Relaxed crystal structures

Au3SnP7 (P21/m), relaxed in r2SCAN:
{"group": "P2_1/m", "cell": {"a": 6.331, "b": 11.06, "c": 6.449, "beta": 108.72}, "sites": [["Au", "2e", 0.0715, 0.25, 0.3157], ["Au", "4f", 0.3146, 0.6, 0.6881], ["Sn", "2e", 0.69, 0.25, 0.9585], ["P", "2e", 0.2635, 0.25, 0.7146], ["P", "4f", 0.1653, 0.0788, 0.8337], ["P", "4f", 0.2004, 0.5882, 0.2908], ["P", "4f", 0.2812, 0.0917, 0.195]]}

Ba3Sn2P4 (P21/c), relaxed in r2SCAN:
{"group": "P2_1/c", "cell": {"a": 7.939, "b": 19.439, "c": 7.936, "beta": 112.81}, "sites": [["Ba", "4e", 0.182, 0.1955, 0.05], ["Ba", "4e", 0.2325, 0.0621, 0.5456], ["Ba", "4e", 0.2968, 0.6882, 0.9332], ["Sn", "4e", 0.2269, 0.5055, 0.5539], ["Sn", "4e", 0.3538, 0.6203, 0.4146], ["P", "4e", 0.0264, 0.5566, 0.7093], ["P", "4e", 0.0705, 0.6797, 0.2017], ["P", "4e", 0.443, 0.1893, 0.816], ["P", "4e", 0.4689, 0.0718, 0.2777]]}
